Relaxed surfaces of Ti8C2N5 (Immm)

Miller indices refer to the conventional cell with roughly a = 6.0 Å, b = 6.0 Å, c = 8.5 Å. A slab's termination, or an adsorbate's site, needn't be the most stable one. Unless it was free, the lattice is the bulk crystal's, which may come from another functional.

A (110) slab (6 C, 15 N and 24 Ti atoms), relaxed in PBEsol with the first 15 atoms held:
45
Lattice="5.9718 0 0 0.0034 5.9718 0 0 0 25.3235" pbc="T T F"
C 1.473 1.473 11.631
N 4.459 1.473 11.631
Ti 5.972 2.947 11.631
Ti 2.972 2.97 11.574
N 1.475 4.459 11.631
N 4.461 4.459 11.631
Ti 2.951 5.97 11.631
Ti 5.95 5.947 11.688
Ti 1.429 1.428 13.75
Ti 4.498 1.426 13.743
N 5.949 2.961 13.743
Ti 1.428 4.497 13.743
Ti 4.498 4.495 13.737
N 2.965 5.947 13.743
C 5.951 5.947 13.743
N 1.469 1.468 7.343
C 4.476 4.473 7.317
N 4.479 1.465 7.381
N 1.468 4.478 7.381
Ti 5.961 5.957 7.418
Ti 2.97 2.969 7.479
Ti 5.955 2.976 7.537
Ti 2.979 5.953 7.537
Ti 1.513 1.512 9.524
Ti 4.422 1.519 9.535
C 2.971 2.969 9.519
N 5.955 2.971 9.524
Ti 1.521 4.421 9.535
Ti 4.43 4.428 9.539
N 2.975 5.953 9.524
Ti 5.929 2.974 15.836
Ti 2.977 5.927 15.836
Ti 5.947 5.944 15.799
N 1.471 1.47 15.876
N 4.449 1.469 15.857
Ti 2.961 2.959 15.867
N 1.471 4.448 15.857
C 4.452 4.45 15.865
Ti 4.397 1.516 17.849
Ti 1.518 4.397 17.849
Ti 1.514 1.513 17.856
Ti 4.402 4.399 17.892
C 2.955 2.953 18.005
N 5.946 2.95 18.036
N 2.954 5.945 18.036

A (001) slab (6 C, 15 N and 24 Ti atoms), relaxed in PBEsol with the first 15 atoms held:
45
Lattice="5.9654 0 0 0 5.9816 0 0 0 25.3142" pbc="T T F"
Ti 2.983 0 11.606
N 1.491 1.495 11.632
N 4.474 1.495 11.632
Ti 2.983 2.991 11.571
N 1.491 4.486 11.632
N 4.474 4.486 11.632
Ti 0 0 11.692
Ti 0 2.991 11.658
C 0 0 13.743
N 2.983 0 13.743
Ti 1.455 1.45 13.743
Ti 4.51 1.45 13.743
C 0 2.991 13.743
Ti 1.455 4.531 13.743
Ti 4.51 4.531 13.743
Ti 0 0 7.449
N 1.475 1.488 7.353
N 4.49 1.488 7.353
N 1.475 4.494 7.353
N 4.49 4.494 7.353
Ti 2.983 0 7.516
Ti 0 2.991 7.54
Ti 2.983 2.991 7.497
C 2.983 0 9.514
Ti 1.526 1.535 9.536
Ti 4.439 1.535 9.536
N 0 2.991 9.514
C 2.983 2.991 9.526
Ti 1.526 4.446 9.536
Ti 4.439 4.446 9.536
Ti 0 0 15.797
Ti 0 2.991 15.819
Ti 2.983 0 15.853
N 1.495 1.496 15.86
N 4.471 1.496 15.86
Ti 2.983 2.991 15.861
N 1.495 4.485 15.86
N 4.471 4.485 15.86
Ti 1.533 1.552 17.854
Ti 4.432 1.552 17.854
Ti 1.533 4.43 17.854
Ti 4.432 4.43 17.854
N 0 2.991 18.046
C 2.983 2.991 17.987
C 2.983 0 18.06
